Relaxed point defects in Si2ON2 (Cmc21)

Each is one defect in a periodic cell, named by the atoms that it adds and removes. Nearby atoms may have rearranged, and its site needn't be the most stable one. Unless it was free, the lattice is the bulk crystal's, which may come from another functional.

One interstitial Mn atom (MnN32O16Si32, charge +3, atomic moments summing to 3.9 μB), loosely relaxed in r2SCAN:
81
Lattice="8.8849 -5.5014 0 -8.8849 -5.5014 0 0 -5.5014 -9.7122" pbc="T T T"
O 0.003 -15.122 -9.504
O 0.003 -10.081 -9.464
O -4.489 -12.552 -9.433
O 4.494 -12.552 -9.434
Mn 0.002 -12.482 -9.449
N -2.52 -14.44 -8.96
N 2.526 -14.441 -8.96
N -1.911 -11.758 -9.035
N 1.915 -11.76 -9.035
N -7.015 -11.673 -8.965
N 7.019 -11.672 -8.965
N -2.469 -8.921 -8.952
N 2.476 -8.922 -8.952
O 0.002 -12.284 -7.472
Si -1.66 -11.848 -7.276
Si 1.664 -11.849 -7.276
Si -5.983 -9.117 -7.276
Si -2.845 -9.064 -7.272
Si 2.849 -9.064 -7.272
Si 5.988 -9.116 -7.276
Si -1.553 -6.323 -7.272
Si 1.557 -6.323 -7.272
O -4.409 -9.426 -7.049
O 4.414 -9.425 -7.049
O 0.002 -6.654 -6.994
N -1.897 -10.338 -6.557
N 1.902 -10.339 -6.557
N -2.516 -13.087 -6.528
N 2.521 -13.088 -6.528
N -6.932 -10.323 -6.519
N 6.938 -10.322 -6.519
N -2.481 -7.567 -6.529
N 2.485 -7.567 -6.529
Si -1.565 -10.19 -4.852
Si 1.571 -10.191 -4.852
Si -2.837 -7.425 -4.852
Si 2.842 -7.426 -4.853
Si -5.97 -7.425 -4.839
Si 5.975 -7.424 -4.838
Si -1.557 -4.66 -4.847
Si 1.563 -4.66 -4.847
O 0.003 -9.867 -4.62
O -4.405 -7.069 -4.601
O 4.41 -7.07 -4.601
O 0.003 -4.284 -4.603
N -1.944 -11.7 -4.115
N 1.949 -11.701 -4.115
N -2.499 -8.951 -4.12
N 2.505 -8.952 -4.12
N -6.344 -8.946 -4.111
N 6.35 -8.946 -4.111
N -1.852 -6.207 -4.086
N 1.857 -6.208 -4.087
Si -2.864 -9.118 -2.454
Si 2.87 -9.119 -2.454
Si -7.321 -6.345 -2.443
Si -1.599 -6.332 -2.409
Si 1.604 -6.332 -2.409
Si 7.326 -6.345 -2.442
Si -2.898 -3.567 -2.444
Si 2.903 -3.568 -2.444
O 0.002 -12.192 -2.189
O -4.427 -9.417 -2.152
O 4.433 -9.418 -2.153
O 0.002 -6.672 -1.829
N -1.92 -10.329 -1.685
N 1.924 -10.33 -1.685
N -6.384 -7.574 -1.678
N -2.505 -7.595 -1.679
N 2.509 -7.596 -1.679
N 6.387 -7.573 -1.678
N -1.956 -4.812 -1.69
N 1.962 -4.814 -1.69
Si -2.983 -7.489 -0.043
Si 2.988 -7.49 -0.043
Si -7.32 -4.659 -0.019
Si 7.325 -4.658 -0.019
Si -1.613 -4.626 -0.042
Si 1.619 -4.627 -0.042
Si -2.816 -1.891 -0.007
Si 2.821 -1.892 -0.008

One interstitial Mn atom (MnN32O16Si32, charge -1, atomic moments summing to 2 μB), loosely relaxed in r2SCAN:
81
Lattice="8.8849 -5.5014 0 -8.8849 -5.5014 0 0 -5.5014 -9.7122" pbc="T T T"
Si -2.887 -12.966 -9.689
Si 2.892 -12.966 -9.69
Si -7.307 -10.21 -9.706
Si 7.312 -10.21 -9.706
Si -2.838 -7.474 -9.702
Si 2.843 -7.474 -9.702
O 0.002 -15.346 -9.461
O -4.465 -12.667 -9.435
O 4.47 -12.667 -9.433
Mn 0.001 -11.739 -9.355
N -2.534 -14.507 -8.959
N -6.952 -11.717 -8.954
N 6.958 -11.717 -8.954
N -6.347 -9.004 -8.959
N -2.407 -8.972 -8.965
N 2.414 -8.971 -8.964
N -1.938 -11.801 -8.91
N 1.942 -11.799 -8.912
Si -1.593 -11.889 -7.25
Si 1.597 -11.887 -7.251
Si -5.972 -9.128 -7.286
Si -2.814 -9.136 -7.318
Si 2.819 -9.135 -7.318
Si 5.976 -9.129 -7.286
Si -1.572 -6.36 -7.281
Si 1.577 -6.36 -7.282
O -4.395 -9.446 -7.063
O 4.4 -9.447 -7.062
O 0.002 -12.282 -6.987
O 0.003 -6.643 -7.011
N -6.902 -10.361 -6.52
N -1.931 -10.372 -6.507
N 1.936 -10.372 -6.507
N 6.907 -10.362 -6.52
N -6.347 -7.624 -6.51
N -2.466 -7.623 -6.529
N 2.472 -7.622 -6.529
N 6.351 -7.625 -6.509
Si -2.833 -7.462 -4.857
Si 2.839 -7.462 -4.857
Si -1.576 -4.698 -4.852
Si 1.581 -4.697 -4.851
Si -1.574 -10.221 -4.842
Si 1.579 -10.221 -4.842
Si -5.977 -7.462 -4.848
Si 5.982 -7.462 -4.847
O 0.003 -9.924 -4.581
O -4.405 -7.132 -4.606
O 4.41 -7.132 -4.604
O 0.003 -4.352 -4.646
N -1.982 -11.72 -4.095
N 1.987 -11.72 -4.094
N -6.359 -8.966 -4.107
N -2.471 -8.964 -4.089
N 2.476 -8.963 -4.089
N 6.364 -8.967 -4.107
N -1.917 -6.218 -4.097
N 1.923 -6.217 -4.098
Si -2.852 -9.097 -2.419
Si 2.857 -9.098 -2.418
Si -7.301 -6.359 -2.428
Si 7.305 -6.359 -2.428
Si -1.581 -6.326 -2.404
Si 1.586 -6.326 -2.404
Si -2.882 -3.603 -2.429
Si 2.886 -3.603 -2.429
O 0.002 -12.139 -2.257
O -4.423 -9.424 -2.191
O 4.428 -9.425 -2.19
O 0.002 -6.7 -2.148
N -1.934 -10.346 -1.669
N 1.938 -10.346 -1.669
N -6.362 -7.585 -1.68
N -2.497 -7.59 -1.657
N 2.502 -7.589 -1.657
N 6.366 -7.585 -1.679
N -1.938 -4.812 -1.709
N 1.944 -4.813 -1.709
O 0.004 -3.257 -0.424
Si -1.195 -4.416 -0.142
Si 1.202 -4.418 -0.14

One interstitial Mn atom (MnN32O16Si32, charge -3), loosely relaxed in r2SCAN:
81
Lattice="8.8849 -5.5014 0 -8.8849 -5.5014 0 0 -5.5014 -9.7122" pbc="T T T"
Si -7.299 -10.165 -9.693
Si 7.3 -10.167 -9.694
O -4.476 -12.587 -9.511
O 4.479 -12.591 -9.511
O 0.002 -9.935 -9.521
O 0 -15.258 -9.427
N -2.542 -14.423 -8.974
N 2.542 -14.421 -8.973
N -6.989 -11.673 -8.98
N -1.976 -11.682 -8.962
N 1.982 -11.68 -8.962
N 6.99 -11.674 -8.982
N -2.462 -8.918 -8.97
N 2.466 -8.916 -8.969
O -0.001 -7.548 -7.568
Si -1.582 -11.832 -7.298
Si 1.589 -11.83 -7.298
Si -5.962 -9.095 -7.281
Si 5.965 -9.096 -7.282
Si -2.785 -9.012 -7.284
Si 2.787 -9.009 -7.283
Si -1.235 -6.391 -7.285
Si 1.232 -6.392 -7.285
O 0.003 -12.199 -7.094
O -4.364 -9.325 -7.062
O 4.366 -9.319 -7.057
Mn 0.001 -4.577 -6.754
N -2.511 -13.057 -6.554
N 2.519 -13.053 -6.554
N -6.82 -10.327 -6.542
N -1.905 -10.312 -6.545
N 1.909 -10.31 -6.545
N 6.819 -10.333 -6.546
N -2.412 -7.53 -6.525
N 2.41 -7.527 -6.525
Si -1.576 -10.165 -4.866
Si 1.58 -10.163 -4.866
Si -6.025 -7.463 -4.868
Si 6.029 -7.464 -4.869
Si -2.841 -7.378 -4.887
Si 2.843 -7.376 -4.888
Si -1.248 -4.693 -4.871
Si 1.253 -4.691 -4.871
O 0.002 -9.873 -4.588
O -4.442 -7.143 -4.629
O 4.446 -7.139 -4.636
N -1.969 -11.671 -4.116
N 1.973 -11.669 -4.115
N -6.481 -8.933 -4.132
N -2.485 -8.919 -4.121
N 2.489 -8.916 -4.121
N 6.481 -8.936 -4.133
N -1.931 -6.176 -4.104
N 1.934 -6.175 -4.104
O 0.001 -4.473 -3.688
Si -2.875 -9.05 -2.454
Si 2.877 -9.05 -2.453
Si -1.544 -6.303 -2.456
Si 1.547 -6.301 -2.455
Si -2.825 -3.575 -2.487
Si 2.827 -3.573 -2.486
Si -7.301 -6.306 -2.443
Si 7.303 -6.307 -2.443
O -4.459 -9.361 -2.254
O 4.46 -9.362 -2.253
O 0.001 -12.093 -2.219
O 0.002 -6.705 -2.093
N -1.954 -10.295 -1.68
N 1.955 -10.294 -1.679
N -6.412 -7.565 -1.69
N -2.5 -7.551 -1.689
N 2.503 -7.55 -1.688
N 6.414 -7.568 -1.691
N -1.997 -4.834 -1.659
N 1.999 -4.833 -1.659
Si -2.899 -7.416 -0.023
Si 2.902 -7.416 -0.023
Si -1.586 -4.678 -0.015
Si 1.59 -4.676 -0.015
Si -2.812 -1.897 -0.003
Si 2.815 -1.895 -0.002

One interstitial Mn atom (MnN32O16Si32, charge -2, atomic moments summing to 2.8 μB), loosely relaxed in r2SCAN:
81
Lattice="8.8849 -5.5014 0 -8.8849 -5.5014 0 0 -5.5014 -9.7122" pbc="T T T"
Si -2.877 -12.998 -9.668
Si 2.882 -12.997 -9.668
Si -7.306 -10.227 -9.701
Si 7.31 -10.228 -9.702
Si -2.849 -7.472 -9.707
Si 2.854 -7.471 -9.708
O -4.46 -12.675 -9.454
Mn 0 -11.642 -9.453
O 0.002 -15.39 -9.446
O 4.465 -12.678 -9.449
N -6.948 -11.73 -8.951
N 6.954 -11.73 -8.951
N -6.317 -9.056 -8.962
N 6.319 -9.059 -8.961
N -2.408 -8.955 -8.974
N 2.415 -8.955 -8.973
N -1.948 -11.901 -8.861
N 1.954 -11.896 -8.864
Si -2.799 -9.152 -7.33
Si 2.804 -9.151 -7.328
Si -5.962 -9.137 -7.282
Si 5.966 -9.138 -7.281
Si -1.576 -6.369 -7.281
Si 1.581 -6.368 -7.282
Si -1.566 -11.913 -7.247
Si 1.57 -11.911 -7.249
O -4.383 -9.447 -7.063
O 4.387 -9.447 -7.06
O 0.003 -6.634 -7.017
O 0.002 -12.275 -6.832
N -6.89 -10.376 -6.511
N -1.938 -10.386 -6.507
N 1.942 -10.385 -6.507
N 6.895 -10.377 -6.511
N -6.344 -7.644 -6.499
N -2.45 -7.638 -6.523
N 2.455 -7.636 -6.523
N 6.349 -7.646 -6.497
Si -1.575 -10.234 -4.852
Si 1.58 -10.233 -4.852
Si -5.961 -7.466 -4.855
Si -2.812 -7.467 -4.852
Si 2.817 -7.467 -4.852
Si 5.966 -7.467 -4.854
Si -1.579 -4.697 -4.845
Si 1.584 -4.696 -4.845
O 0.002 -4.339 -4.654
O 0.003 -9.949 -4.58
O -4.386 -7.137 -4.607
O 4.391 -7.138 -4.605
N -2.01 -11.719 -4.096
N 2.015 -11.719 -4.096
N -6.343 -8.968 -4.111
N -2.448 -8.965 -4.085
N 2.453 -8.964 -4.085
N 6.347 -8.969 -4.111
N -1.9 -6.22 -4.083
N 1.906 -6.219 -4.083
Si -2.829 -9.09 -2.415
Si 2.833 -9.09 -2.414
Si -7.295 -6.357 -2.44
Si 7.3 -6.357 -2.439
Si -1.587 -6.299 -2.373
Si 1.593 -6.298 -2.373
Si -2.904 -3.592 -2.436
Si 2.909 -3.591 -2.436
O 0.002 -12.116 -2.323
O -4.402 -9.412 -2.201
O 4.406 -9.415 -2.2
O 0.003 -6.655 -2.094
N -1.923 -10.348 -1.668
N 1.926 -10.347 -1.668
N -6.347 -7.571 -1.69
N 6.351 -7.572 -1.69
N -1.959 -4.778 -1.717
N 1.966 -4.779 -1.717
N -2.485 -7.589 -1.649
N 2.491 -7.588 -1.649
O 0.005 -3.099 -0.544
Si -1.139 -4.309 -0.174
Si 1.147 -4.313 -0.172

One interstitial Mn atom (MnN32O16Si32, atomic moments summing to 3.1 μB), loosely relaxed in r2SCAN:
81
Lattice="8.8849 -5.5014 0 -8.8849 -5.5014 0 0 -5.5014 -9.7122" pbc="T T T"
O 0.003 -15.199 -9.479
O -4.456 -12.56 -9.473
O 4.461 -12.56 -9.473
O 0.003 -9.831 -9.509
N -2.507 -14.428 -8.98
N 2.513 -14.429 -8.981
Mn 0.005 -12.846 -9.025
N -6.981 -11.688 -8.986
N -1.872 -11.716 -9.013
N 1.876 -11.716 -9.014
N 6.985 -11.687 -8.985
N -2.509 -8.946 -8.987
N 2.514 -8.947 -8.987
Si -5.994 -9.075 -7.294
Si -2.846 -9.115 -7.303
Si 2.85 -9.116 -7.302
Si 5.999 -9.074 -7.294
Si -1.569 -6.334 -7.297
Si 1.573 -6.335 -7.297
Si -1.367 -11.921 -7.201
Si 1.371 -11.925 -7.201
O -4.426 -9.421 -7.06
O 4.431 -9.419 -7.06
O 0.002 -6.645 -7.043
N -6.929 -10.325 -6.555
N -1.895 -10.339 -6.577
N 1.901 -10.343 -6.578
N 6.934 -10.324 -6.555
N -2.489 -7.585 -6.562
N 2.491 -7.586 -6.562
N -2.506 -13.08 -6.548
N 2.512 -13.082 -6.547
O 0.001 -12.064 -6.2
Si -1.544 -10.19 -4.894
Si 1.55 -10.192 -4.894
Si -6.003 -7.42 -4.88
Si -2.857 -7.437 -4.887
Si 2.862 -7.439 -4.888
Si 6.009 -7.419 -4.88
Si -1.57 -4.671 -4.881
Si 1.576 -4.672 -4.881
O 0.003 -9.813 -4.557
O -4.425 -7.108 -4.638
O 4.431 -7.109 -4.641
O 0.003 -4.354 -4.636
N -1.981 -11.672 -4.107
N 1.986 -11.674 -4.107
N -6.382 -8.935 -4.124
N -2.492 -8.946 -4.137
N 2.498 -8.947 -4.137
N 6.388 -8.935 -4.124
N -1.927 -6.192 -4.128
N 1.932 -6.193 -4.129
Si -2.867 -9.087 -2.469
Si 2.872 -9.088 -2.469
Si -7.307 -6.33 -2.456
Si -1.576 -6.334 -2.455
Si 1.581 -6.334 -2.455
Si 7.311 -6.33 -2.456
Si -2.871 -3.577 -2.457
Si 2.876 -3.577 -2.457
O 0.002 -12.152 -2.21
O -4.438 -9.412 -2.203
O 4.443 -9.413 -2.203
O 0.002 -6.669 -2.141
N -1.935 -10.317 -1.692
N 1.94 -10.318 -1.692
N -6.386 -7.573 -1.691
N -2.508 -7.574 -1.7
N 2.513 -7.575 -1.701
N 6.39 -7.572 -1.691
N -1.942 -4.819 -1.708
N 1.946 -4.82 -1.709
Si -2.896 -7.413 -0.026
Si 2.901 -7.413 -0.027
Si -7.295 -4.667 -0.025
Si -1.574 -4.664 -0.036
Si 1.579 -4.665 -0.037
Si 7.3 -4.667 -0.025
Si -2.855 -1.922 -0.021
Si 2.859 -1.923 -0.021

One interstitial Mn atom (MnN64O32Si64, charge +1, atomic moments summing to 3.8 μB), relaxed in r2SCAN:
161
Lattice="-8.8849 0 9.7122 8.8849 0 9.7122 -8.8849 11.0027 0" pbc="T T T"
N -6.389 7.573 0.756
Si -2.872 1.924 2.442
Si -6.02 7.425 2.429
Si -7.313 10.176 2.435
Si -1.598 4.68 2.457
O -4.448 7.098 2.674
O -8.885 9.853 2.669
N -1.934 0.69 3.184
N 1.935 0.69 3.184
N -2.516 3.439 3.193
N -6.945 6.187 3.186
N -6.384 8.939 3.181
Si -1.571 0.833 4.865
Si 1.572 0.833 4.865
Si -6.022 3.58 4.855
Si -2.883 3.583 4.875
Si -7.317 6.335 4.857
Si -1.575 6.333 4.864
Si -11.755 9.084 4.856
Si -6.014 9.084 4.856
O 0.001 1.163 5.107
O -4.453 3.911 5.115
O -8.884 6.667 5.112
O -4.443 9.409 5.102
N -6.386 2.067 5.606
N -2.507 2.07 5.615
N 2.507 2.07 5.615
N -6.963 4.816 5.61
N -1.945 4.821 5.614
N -6.381 7.571 5.608
N -2.5 7.574 5.611
N -10.826 10.323 5.61
N -6.943 10.323 5.61
Si -6.005 1.921 7.27
Si -2.868 1.921 7.292
Si 2.868 1.921 7.292
Si -7.311 4.676 7.281
Si -1.571 4.673 7.289
Si 1.571 4.674 7.289
Si -11.76 7.428 7.279
Si -6.009 7.429 7.279
Si -2.87 7.42 7.284
Si -10.455 10.175 7.285
Si -7.314 10.175 7.285
Si -1.572 10.168 7.277
O -4.442 1.591 7.537
O 4.442 1.591 7.536
O 0 4.345 7.531
O -4.442 7.095 7.532
O -8.884 9.845 7.53
O -8.885 4.332 7.594
N -6.941 0.684 8.034
N -1.939 0.682 8.041
N 1.94 0.682 8.04
N -6.371 3.436 8.026
N -2.507 3.436 8.042
N 2.508 3.437 8.042
N -10.827 6.184 8.037
N -6.941 6.185 8.037
N -1.941 6.184 8.041
N 1.942 6.185 8.041
N -11.384 8.932 8.038
N -6.384 8.933 8.038
N -2.498 8.933 8.036
Si -7.285 0.811 9.7
Si -1.571 0.827 9.714
Si 1.572 0.827 9.714
Si 7.285 0.81 9.699
Si -6.002 3.579 9.693
Si -2.868 3.582 9.717
Si 2.868 3.582 9.717
Si -1.57 6.329 9.714
Si 1.57 6.329 9.714
Si -10.456 6.353 9.702
Si -7.312 6.353 9.702
Si -14.901 9.074 9.709
Si -11.762 9.085 9.709
Si -6.007 9.085 9.709
Si -2.868 9.073 9.708
O -8.885 1.221 9.957
O 0.001 1.151 9.966
O -4.448 3.918 9.974
O 4.449 3.918 9.973
O -8.884 6.668 9.958
O 0 6.655 9.962
O -13.333 9.41 9.96
O -4.435 9.41 9.96
Mn -8.889 3.333 10.348
N -10.76 4.792 10.45
N -6.413 2.084 10.474
N -2.504 2.068 10.465
N 2.505 2.069 10.465
N 6.414 2.084 10.473
N -7.008 4.792 10.451
N -1.944 4.821 10.47
N 1.945 4.821 10.47
N -11.399 7.562 10.465
N -6.369 7.563 10.465
N -2.494 7.572 10.468
N -15.839 10.32 10.464
N -10.829 10.316 10.467
N -6.94 10.317 10.467
N -1.93 10.319 10.463
Si -2.866 1.923 12.139
Si 2.868 1.924 12.139
Si -1.57 4.676 12.142
Si 1.571 4.676 12.143
Si -11.765 7.432 12.143
Si -6.003 7.434 12.143
Si -2.864 7.425 12.141
Si -10.456 10.175 12.139
Si -7.313 10.175 12.14
Si -1.571 10.176 12.147
Si -6.012 1.924 12.154
Si -7.283 4.682 12.171
O -4.443 1.593 12.372
O 4.444 1.594 12.372
O 0.001 4.348 12.387
O -8.883 4.364 12.404
O -4.436 7.099 12.386
O -8.885 9.847 12.386
N -1.941 0.683 12.893
N 1.941 0.683 12.893
N -6.367 3.44 12.905
N -2.5 3.434 12.894
N 2.502 3.435 12.894
N -10.837 6.19 12.897
N -6.931 6.191 12.898
N -1.939 6.187 12.899
N -11.387 8.935 12.893
N -6.381 8.937 12.894
N -2.499 8.939 12.893
Si -1.57 0.827 14.564
Si 1.57 0.827 14.564
Si -6.001 3.583 14.587
Si -2.862 3.58 14.567
Si -7.309 6.334 14.577
Si -1.567 6.335 14.569
Si -11.757 9.083 14.567
Si -6.011 9.083 14.568
O 0 1.154 14.816
O -4.431 3.911 14.827
O -8.884 6.652 14.804
O -4.441 9.409 14.815
N -2.498 2.067 15.318
N -6.939 4.822 15.326
N -1.921 4.815 15.321
N -6.384 7.575 15.324
N -2.503 7.571 15.32
N -10.827 10.321 15.321
N -6.942 10.321 15.321
Si -2.879 1.92 16.982
Si -1.573 4.675 16.992
Si -6.014 7.421 16.997
Si -7.312 10.169 16.989
O -4.442 7.095 17.245
O -8.885 9.859 17.25
N -1.943 0.684 17.746
N -2.513 3.436 17.737
N -6.386 8.934 17.749
Si -2.883 3.578 19.405

One interstitial Mn atom (MnN64O32Si64, charge +2, atomic moments summing to 4.7 μB), relaxed in r2SCAN:
161
Lattice="-8.8849 0 9.7122 8.8849 0 9.7122 -8.8849 11.0027 0" pbc="T T T"
N -6.386 7.568 0.757
Si -2.878 1.915 2.438
Si -1.603 4.671 2.444
Si -6.013 7.42 2.43
Si -7.317 10.17 2.439
O -4.44 7.082 2.678
O -8.885 9.848 2.688
N -1.935 0.689 3.177
N 1.935 0.689 3.177
N -2.516 3.436 3.182
N -6.943 6.182 3.186
N -6.376 8.937 3.178
Si -6.029 3.574 4.848
Si -1.57 0.827 4.859
Si 1.57 0.827 4.86
Si -2.89 3.582 4.868
Si -7.318 6.337 4.854
Si -1.574 6.332 4.857
Si -11.758 9.083 4.854
Si -6.011 9.083 4.854
O 0 1.165 5.1
O -4.461 3.917 5.109
O -8.884 6.668 5.118
O -4.441 9.407 5.104
N -6.386 2.063 5.603
N -2.509 2.067 5.604
N 2.509 2.067 5.604
N -6.984 4.805 5.614
N -1.945 4.819 5.6
N -6.378 7.566 5.606
N -2.502 7.565 5.606
N -10.824 10.318 5.607
N -6.946 10.318 5.608
Si -6.005 1.904 7.263
Si -2.863 1.92 7.283
Si 2.863 1.92 7.283
Si -7.297 4.68 7.284
Si -1.57 4.673 7.277
Si 1.569 4.673 7.277
Si -11.77 7.435 7.273
Si -6 7.435 7.274
Si -2.867 7.417 7.282
Si -10.455 10.169 7.282
Si -7.315 10.169 7.282
Si -1.571 10.16 7.273
O -4.44 1.606 7.539
O 4.44 1.606 7.539
O 0 4.34 7.514
O -4.438 7.088 7.533
O -8.885 9.836 7.532
O -8.885 4.313 7.719
N -6.937 0.675 8.029
N -1.94 0.679 8.034
N 1.94 0.679 8.034
N -6.4 3.416 8.043
N -2.496 3.433 8.033
N 2.496 3.433 8.034
N -10.83 6.187 8.028
N -6.939 6.187 8.028
N -1.937 6.18 8.034
N 1.937 6.18 8.034
N -11.395 8.934 8.039
N -6.375 8.934 8.039
N -2.497 8.929 8.036
Si -7.283 0.812 9.692
Si -1.57 0.818 9.708
Si 1.57 0.818 9.708
Si 7.284 0.812 9.691
Si -5.947 3.568 9.69
Si -2.834 3.581 9.71
Si 2.834 3.581 9.71
Si 5.948 3.568 9.69
Si -1.565 6.335 9.708
Si 1.566 6.335 9.708
Si -10.467 6.36 9.69
Si -7.302 6.36 9.691
Si -14.913 9.073 9.71
Si -11.775 9.086 9.709
Si -5.995 9.086 9.709
Si -2.857 9.073 9.71
O -8.885 1.338 9.894
Mn -8.885 3.517 9.892
O 0 1.141 9.961
O -4.415 3.936 9.97
O 4.416 3.935 9.97
O -8.885 6.62 9.953
O 0 6.677 9.952
O -13.345 9.414 9.967
O -4.424 9.414 9.967
N -10.747 4.759 10.414
N -7.022 4.759 10.414
N -6.409 2.087 10.465
N -2.496 2.066 10.458
N 2.496 2.066 10.458
N 6.409 2.087 10.465
N -1.921 4.822 10.464
N 1.922 4.822 10.464
N -11.402 7.557 10.463
N -6.368 7.557 10.463
N -2.498 7.568 10.469
N -15.867 10.321 10.46
N -10.835 10.312 10.463
N -6.935 10.312 10.464
N -1.902 10.321 10.46
Si -6.006 1.915 12.15
Si -2.859 1.921 12.132
Si 2.859 1.92 12.132
Si -1.566 4.674 12.14
Si 1.566 4.674 12.14
Si -11.762 7.429 12.143
Si -6.008 7.43 12.143
Si -2.871 7.42 12.142
Si -10.456 10.171 12.135
Si -7.314 10.171 12.135
O -8.885 4.255 12.215
Si -7.282 4.671 12.156
Si -1.568 10.17 12.151
O -4.439 1.595 12.361
O 4.439 1.595 12.361
O 0 4.345 12.403
O -4.444 7.082 12.39
O -8.885 9.84 12.378
N -1.94 0.679 12.89
N 1.94 0.679 12.89
N -6.369 3.436 12.895
N -2.497 3.431 12.889
N 2.498 3.432 12.889
N -10.81 6.179 12.877
N -6.959 6.179 12.878
N -1.941 6.182 12.898
N -11.385 8.93 12.892
N -6.385 8.93 12.892
N -2.509 8.937 12.889
Si -1.567 0.821 14.561
Si 1.567 0.821 14.561
Si -5.995 3.581 14.581
Si -2.856 3.575 14.561
Si -7.31 6.332 14.57
Si -1.565 6.337 14.566
Si -11.757 9.078 14.565
Si -6.013 9.079 14.566
O 0 1.155 14.819
O -4.424 3.917 14.821
O -8.884 6.647 14.795
O -4.444 9.407 14.816
N -2.499 2.063 15.315
N -6.94 4.819 15.312
N -1.9 4.805 15.326
N -6.382 7.566 15.318
N -2.506 7.566 15.318
N -10.824 10.315 15.317
N -6.946 10.315 15.318
Si -2.879 1.905 16.975
Si -1.588 4.68 16.996
Si -6.018 7.418 16.995
Si -7.314 10.16 16.986
O -4.447 7.088 17.245
O -8.885 9.858 17.251
N -1.947 0.676 17.741
N -6.388 8.929 17.749
N -2.485 3.416 17.755
